Relaxed structures: Cmcm ZrSi(001) on P-6m2 WC(11-20)

3 cells of ZrSi(001) on 4 of WC(11-20), with [310] along [1-102]; the film is strained by +1.3% and +0.4% in the plane and −0.3% along its normal. The learned potential PET-MAD placed the film on the substrate, for up to three pairs of terminations. DFT then relaxed up to 6 Å on each side of the interface, with the rest of the substrate held and the rest of the film rigid, and the same atoms of each slab alone.

The interface (32 C, 21 Si, 32 W and 21 Zr atoms), relaxed in r2SCAN+rVV10:
106
Lattice="5.6658 5.0315 0 -5.6658 5.0315 0 0 0 38.4" pbc="T T F"
W 0 2.423 7.59
C -4.248 5.992 7.622
C -1.415 5.992 7.622
C 1.417 5.992 7.622
C 4.25 5.992 7.622
W -2.833 7.454 7.59
W 0 7.454 7.59
W 2.833 7.454 7.59
W 0.001 0.006 8.887
C -1.417 3.365 8.918
C 1.415 3.365 8.918
W -2.832 5.037 8.887
W 0.001 5.037 8.887
W 2.834 5.037 8.887
C -1.417 8.396 8.918
C 1.415 8.396 8.918
W -2.833 2.526 10.388
W 0 2.526 10.388
W 2.833 2.526 10.388
C -4.251 5.867 10.387
C -1.418 5.867 10.387
C 1.415 5.867 10.387
C 4.248 5.867 10.387
W 0 7.557 10.388
C -1.419 3.351 11.837
C 1.414 3.351 11.837
W -5.665 5.031 11.832
W -2.832 5.031 11.832
W 0.001 5.031 11.832
W 2.834 5.031 11.832
C -1.419 8.382 11.837
C 1.414 8.382 11.837
W -0.003 2.515 13.288
C -4.25 5.873 13.271
C -1.411 5.872 13.282
C 1.416 5.871 13.293
C 4.243 5.872 13.283
W -2.832 7.547 13.288
W 0 7.543 13.295
W 2.831 7.543 13.296
C -1.414 3.35 14.742
C 1.415 3.354 14.738
W -2.833 5.024 14.709
W 0 5.035 14.748
W 2.831 5.036 14.75
C -1.421 8.382 14.741
W -0.002 10.055 14.711
C 1.415 8.377 14.756
C -4.252 5.899 16.122
W 0.006 2.53 16.201
W 2.824 2.531 16.2
C -1.413 5.867 16.197
C 4.244 5.864 16.205
W -0.004 7.541 16.244
W 2.833 7.539 16.247
C 1.415 5.838 16.286
C -1.454 3.432 17.525
C 1.415 3.457 17.488
W -5.625 5.022 17.534
W -2.873 5.027 17.527
C -1.385 8.464 17.518
W -0.044 4.975 17.662
W 2.871 4.975 17.672
C 1.418 8.439 17.664
Zr 1.386 2.465 19.431
Zr -2.416 2.73 19.414
Zr -0.484 7.745 19.417
Si 4.976 5.516 19.74
Si 1.39 5.578 19.654
Si -2.211 5.516 19.752
Si 1.384 7.127 21.448
Si -0.532 2.07 21.46
Zr -0.437 4.803 21.545
Zr 3.207 4.803 21.541
Zr -4.286 4.87 21.519
Si -2.37 7.099 21.464
Zr 1.382 2.715 23.35
Si -0.517 0.483 23.361
Zr -2.399 2.729 23.356
Si -2.384 5.514 23.361
Si 1.384 5.537 23.386
Zr -0.5 7.76 23.355
Si -0.505 2.049 25.226
Zr -4.283 4.831 25.226
Zr -0.505 4.831 25.226
Zr 3.272 4.831 25.226
Si -2.394 7.08 25.226
Si 1.383 7.08 25.226
Si -0.507 0.48 27.082
Zr -2.394 2.738 27.076
Zr 1.383 2.738 27.076
Si -2.396 5.511 27.082
Si 1.381 5.511 27.082
Zr -0.505 7.77 27.076
Si -0.506 2.043 28.931
Si -2.394 7.074 28.931
Si 1.383 7.074 28.931
Zr -4.283 4.835 28.981
Zr -0.506 4.835 28.981
Zr 3.271 4.835 28.981
Zr -2.396 2.725 30.68
Zr 1.381 2.725 30.68
Zr -0.507 7.757 30.68
Si -0.508 0.654 30.878
Si -2.397 5.685 30.878
Si 1.38 5.685 30.878

The strained slab of Cmcm ZrSi(001) alone (21 Si and 21 Zr atoms), relaxed in r2SCAN+rVV10:
42
Lattice="5.6658 5.0315 0 -5.6658 5.0315 0 0 0 25.6" pbc="T T F"
Si -0.523 0.535 7.133
Si -2.412 5.567 7.133
Si 1.365 5.566 7.133
Zr -2.412 2.619 7.352
Zr 1.365 2.62 7.352
Zr -0.523 7.651 7.352
Si -0.523 1.956 9.085
Zr -4.3 4.761 9.051
Zr -0.523 4.76 9.051
Zr 3.254 4.76 9.051
Si -2.412 6.987 9.085
Si 1.365 6.987 9.085
Zr -2.412 2.642 10.943
Zr 1.365 2.642 10.943
Si -2.412 5.423 10.946
Si 1.365 5.423 10.946
Si 5.143 5.423 10.946
Zr -0.523 7.673 10.943
Si -0.523 1.964 12.8
Zr -4.3 4.745 12.8
Zr -0.523 4.745 12.8
Zr 3.254 4.745 12.8
Si -2.412 6.995 12.8
Si 1.365 6.995 12.8
Zr -2.412 2.653 14.65
Zr 1.366 2.653 14.65
Zr -0.523 7.685 14.65
Si -2.414 5.426 14.656
Si 1.363 5.426 14.656
Si 5.141 5.426 14.656
Si -0.524 1.958 16.504
Si -2.412 6.989 16.504
Si 1.365 6.989 16.504
Zr -4.301 4.75 16.555
Zr -0.524 4.75 16.555
Zr 3.253 4.75 16.555
Zr -2.413 2.64 18.254
Zr 1.364 2.64 18.254
Zr -0.525 7.672 18.254
Si -0.526 0.568 18.452
Si -2.414 5.6 18.452
Si 1.363 5.6 18.452
